Relaxed structures: In0.3125Ga0.6875N/Al0.75Ga0.25N on In0.0625Ga0.9375N(0001)

Each layer is strained to the substrate's lattice, and an alloy is one quasirandom cell.

Bulk In0.3125Ga0.6875N, strained in its (0001) plane (11 Ga, 5 In and 16 N atoms), relaxed in r2SCAN+rVV10:
32
Lattice="6.408 0 0 -3.204 5.5495 0 0 0 10.8918" pbc="T T T"
N 1.697 0.955 0.548
N 3.216 3.599 0.499
N -0.019 3.726 0.476
N 4.703 0.974 0.56
Ga 3.188 1.864 1.286
In 0.007 1.862 1.359
In -1.616 4.616 1.424
In 1.611 4.606 1.369
N 3.105 1.922 3.284
N 0.09 1.913 3.506
N 1.608 4.516 3.491
N -1.608 4.618 3.566
Ga 1.633 0.944 4.123
In 4.76 0.944 4.164
Ga 0.012 3.713 4.189
Ga 3.191 3.674 4.164
N 1.72 0.88 6.069
N 3.206 3.685 6.15
N 0.012 3.804 6.123
N 4.719 0.874 6.263
Ga -1.593 4.634 6.795
In 0.041 1.849 6.887
Ga 3.197 1.846 6.863
Ga 1.607 4.613 6.859
N 3.189 1.846 8.807
N -1.611 4.631 8.773
N 1.604 4.618 8.821
N 0 1.835 8.996
Ga 1.625 0.909 9.517
Ga 4.773 0.918 9.509
Ga -0.013 3.718 9.478
Ga 3.209 3.687 9.46

A superlattice of the two layers (19 Al, 20 Ga, 9 In and 48 N atoms), relaxed in r2SCAN:
96
Lattice="6.408 0 0 -3.204 5.5495 0 0 0 31.2081" pbc="T T T"
N 1.691 0.965 0.573
N 4.713 0.982 0.597
N 3.215 3.598 0.562
N -0.012 3.702 0.577
Ga 3.187 1.861 1.313
In 0.012 1.843 1.43
In -1.617 4.627 1.449
In 1.617 4.616 1.407
N 3.101 1.917 3.323
N 1.608 4.516 3.535
N 0.091 1.907 3.573
N -1.609 4.618 3.602
Ga 1.636 0.938 4.151
In 4.753 0.941 4.185
Ga 0.01 3.715 4.208
Ga 3.192 3.671 4.181
N 1.724 0.878 6.102
N 0.013 3.805 6.15
N 3.207 3.683 6.174
N 4.719 0.873 6.291
Ga -1.593 4.631 6.801
In 0.041 1.849 6.885
Ga 3.199 1.848 6.87
Ga 1.609 4.611 6.861
N 3.19 1.848 8.821
N -1.612 4.63 8.785
N 1.606 4.617 8.833
N 0 1.836 9.006
Ga 1.625 0.908 9.503
Ga 4.772 0.917 9.496
Ga -0.013 3.72 9.463
Ga 3.21 3.689 9.455
N 1.7 0.953 11.432
N 4.696 0.972 11.448
N 3.218 3.603 11.397
N -0.021 3.733 11.359
In 0.006 1.861 12.201
Ga 3.185 1.865 12.156
In 1.608 4.607 12.242
In -1.612 4.622 12.302
N 3.094 1.921 14.16
N 0.087 1.916 14.348
N 1.595 4.521 14.374
N -1.605 4.628 14.455
Ga 1.614 0.959 14.99
In 4.765 0.957 15.002
Ga 3.188 3.676 15.006
Ga 0.006 3.696 15.05
N 1.616 0.939 16.97
N 0.005 3.698 17.012
N 3.202 3.682 16.98
N 4.8 0.93 17.13
Al -1.605 4.631 17.531
Al 0.015 1.85 17.577
Al 3.194 1.854 17.604
Al 1.608 4.614 17.579
N -1.641 4.651 19.418
N 0.015 1.809 19.451
N 3.193 1.853 19.481
N 1.643 4.634 19.454
Al 1.602 0.92 20.042
Al 4.81 0.925 20.012
Ga -0.005 3.702 20.024
Al 3.21 3.702 20.03
N 1.603 0.917 21.929
N 4.809 0.963 21.9
N 3.246 3.684 21.906
N -0.036 3.683 21.955
Al 0.001 1.846 22.491
Al 3.208 1.852 22.478
Al -1.605 4.624 22.511
Ga 1.61 4.626 22.506
N 0.001 1.89 24.37
N 3.205 1.892 24.36
N -1.603 4.583 24.396
N 1.603 4.584 24.446
Ga 1.604 0.927 24.979
Ga 4.805 0.933 24.987
Al -0.005 3.696 24.992
Al 3.21 3.695 24.987
N 1.602 0.926 26.919
N 4.804 0.928 26.925
N -0.002 3.696 26.886
N 3.205 3.694 26.871
Al -1.609 4.622 27.449
Al -0.001 1.847 27.466
Al 3.204 1.854 27.458
Al 1.607 4.622 27.45
N -0.002 1.801 29.343
N 3.202 1.85 29.331
N -1.646 4.647 29.326
N 1.642 4.648 29.334
Al 1.614 0.928 29.909
Al 4.79 0.933 29.92
Ga -0.006 3.701 29.893
Al 3.206 3.685 29.905

A superlattice of the two layers (18 Al, 23 Ga, 7 In and 48 N atoms), relaxed in r2SCAN:
96
Lattice="6.408 0 0 -3.204 5.5495 0 0 0 31.2081" pbc="T T T"
N 0.098 1.9 0.687
N 3.113 1.912 0.652
N 1.616 4.514 0.727
N -1.609 4.619 0.72
Ga 1.621 0.924 1.359
In 4.795 0.93 1.409
Ga 0.004 3.706 1.372
Ga 3.206 3.687 1.402
N 1.702 0.869 3.317
N 0.004 3.8 3.334
N 3.205 3.69 3.398
N 4.72 0.87 3.515
Ga -1.594 4.627 4.027
Ga 3.188 1.843 4.077
In 0.035 1.855 4.12
Ga 1.597 4.607 4.08
N 3.184 1.842 6.042
N -1.612 4.625 6.02
N 1.597 4.611 6.061
N -0.004 1.833 6.241
Ga 1.622 0.906 6.744
Ga 4.767 0.914 6.731
Ga -0.016 3.714 6.712
Ga 3.204 3.683 6.682
N 3.213 3.599 8.63
N -0.021 3.724 8.613
N 1.694 0.955 8.683
N 4.698 0.972 8.692
Ga 3.185 1.865 9.403
In 0.003 1.859 9.479
In -1.62 4.616 9.543
In 1.609 4.606 9.49
N 3.103 1.927 11.419
N 0.088 1.917 11.646
N 1.606 4.52 11.628
N -1.611 4.623 11.702
Ga 1.634 0.949 12.242
In 4.756 0.947 12.285
Ga 0.008 3.719 12.309
Ga 3.191 3.676 12.285
N 1.728 0.887 14.204
N 3.207 3.69 14.289
N 0.012 3.818 14.259
N 4.716 0.884 14.401
Ga -1.594 4.644 14.921
In 0.045 1.86 14.986
Ga 3.196 1.856 15.002
Ga 1.609 4.621 14.979
N -1.64 4.658 16.916
N 3.192 1.853 16.985
N 1.639 4.64 16.958
N 0.008 1.809 17.113
Al 3.21 3.704 17.539
Al 1.613 0.916 17.592
Al 4.795 0.921 17.566
Ga -0.008 3.722 17.568
N 3.247 3.684 19.435
N 1.614 0.911 19.488
N 4.796 0.956 19.459
N -0.038 3.693 19.51
Al -0.001 1.845 20.032
Al 3.207 1.854 20.044
Al -1.607 4.622 20.075
Ga 1.61 4.622 20.067
N 0 1.89 21.927
N 3.205 1.896 21.932
N -1.606 4.583 21.968
N 1.607 4.584 22.017
Ga 1.603 0.931 22.553
Ga 4.806 0.935 22.563
Al -0.005 3.694 22.561
Al 3.209 3.695 22.572
N 1.606 0.929 24.505
N 4.805 0.929 24.513
N 0 3.695 24.462
N 3.207 3.693 24.464
Al -1.602 4.622 25.035
Al 1.605 4.621 25.041
Al 0.002 1.851 25.056
Al 3.205 1.853 25.064
N 0.003 1.808 26.938
N -1.635 4.645 26.917
N 1.639 4.644 26.933
N 3.205 1.848 26.955
Al 1.603 0.919 27.522
Al 4.81 0.926 27.53
Ga -0.004 3.701 27.524
Al 3.213 3.701 27.51
N 1.604 0.915 29.418
N 4.812 0.964 29.432
N 3.251 3.683 29.393
N -0.037 3.683 29.462
Al 0.021 1.851 30.011
Al 3.192 1.862 29.984
Al -1.608 4.625 30.021
Ga 1.618 4.606 30.01
